Relaxed surfaces of ScGe2 (Cmcm)

Miller indices refer to the conventional cell with roughly a = 3.9 Å, b = 15.1 Å, c = 3.8 Å. A slab's termination, or an adsorbate's site, needn't be the most stable one. Unless it was free, the lattice is the bulk crystal's, which may come from another functional.

A (010) slab (4 Ge and 2 Sc atoms), relaxed in r2SCAN with the first 2 atoms held:
6
Lattice="3.7863 0 0 0 3.862 0 0 0 20.2576" pbc="T T F"
Sc 0.947 0 9.696
Ge 2.84 1.931 10.412
Ge 2.84 0 7.239
Ge 0.947 1.931 7.63
Ge 0.947 1.931 12.295
Sc 2.84 0 12.485

A (010) slab (4 Ge and 2 Sc atoms), relaxed in r2SCAN with the first 3 atoms held:
6
Lattice="3.7863 0 0 0 3.862 0 0 0 20.2576" pbc="T T F"
Ge 2.84 0 5.989
Ge 0.947 1.931 6.38
Sc 0.947 0 8.446
Ge 2.84 1.931 8.919
Ge 0.947 1.931 10.911
Sc 2.84 0 11.103

A (010) slab (4 Ge and 2 Sc atoms), relaxed in r2SCAN with the first 3 atoms held:
6
Lattice="3.7863 0 0 0 3.862 0 0 0 20.2576" pbc="T T F"
Sc 2.84 0 6.522
Ge 0.947 1.931 6.712
Ge 2.84 1.931 8.595
Sc 0.947 0 9.145
Ge 0.947 1.931 11.175
Ge 2.84 0 11.699

A (010) slab with S added as an adsorbate (8 Ge, 1 S and 4 Sc atoms), relaxed in r2SCAN with the first 6 atoms held:
13
Lattice="3.7863 3.862 0 -3.7863 3.862 0 0 0 20.2576" pbc="T T F"
Ge -0.947 3.862 5.989
Ge 2.84 3.862 5.989
Ge 0.947 1.931 6.38
Ge 0.947 5.793 6.38
Sc -2.84 3.862 8.446
Sc 0.947 3.862 8.446
Ge -0.964 1.931 8.289
Ge -0.947 5.793 9.22
Ge 0.572 1.931 10.589
Ge 1.057 5.792 10.822
Sc 2.763 3.668 11.423
Sc -1.024 4.055 11.423
S 1.538 1.93 12.842

A (010) slab with S added as an adsorbate (8 Ge, 1 S and 4 Sc atoms), relaxed in r2SCAN with the first 6 atoms held:
13
Lattice="3.7863 3.862 0 -3.7863 3.862 0 0 0 20.2576" pbc="T T F"
Ge -0.947 3.862 5.989
Ge 2.84 3.862 5.989
Ge 0.947 1.931 6.38
Ge 0.947 5.793 6.38
Sc -2.84 3.862 8.446
Sc 0.947 3.862 8.446
Ge -1.02 1.931 8.947
Ge -0.874 5.793 8.947
Ge 0.947 1.931 10.484
Ge 0.947 5.793 10.954
Sc -0.947 3.862 11.406
Sc 2.84 3.862 11.406
S 0.947 1.931 12.784

A (010) slab (8 Ge and 4 Sc atoms), relaxed in r2SCAN with the first 6 atoms held:
12
Lattice="3.7863 3.862 0 -3.7863 3.862 0 0 0 20.2576" pbc="T T F"
Ge -0.947 3.862 5.989
Ge 2.84 3.862 5.989
Ge 0.947 1.931 6.38
Ge 0.947 5.793 6.38
Sc -2.84 3.862 8.446
Sc 0.947 3.862 8.446
Ge -0.947 1.931 8.937
Ge -0.947 5.793 8.942
Ge 0.947 1.931 10.906
Ge 0.947 5.792 10.906
Sc -0.946 3.861 11.111
Sc 2.84 3.862 11.112
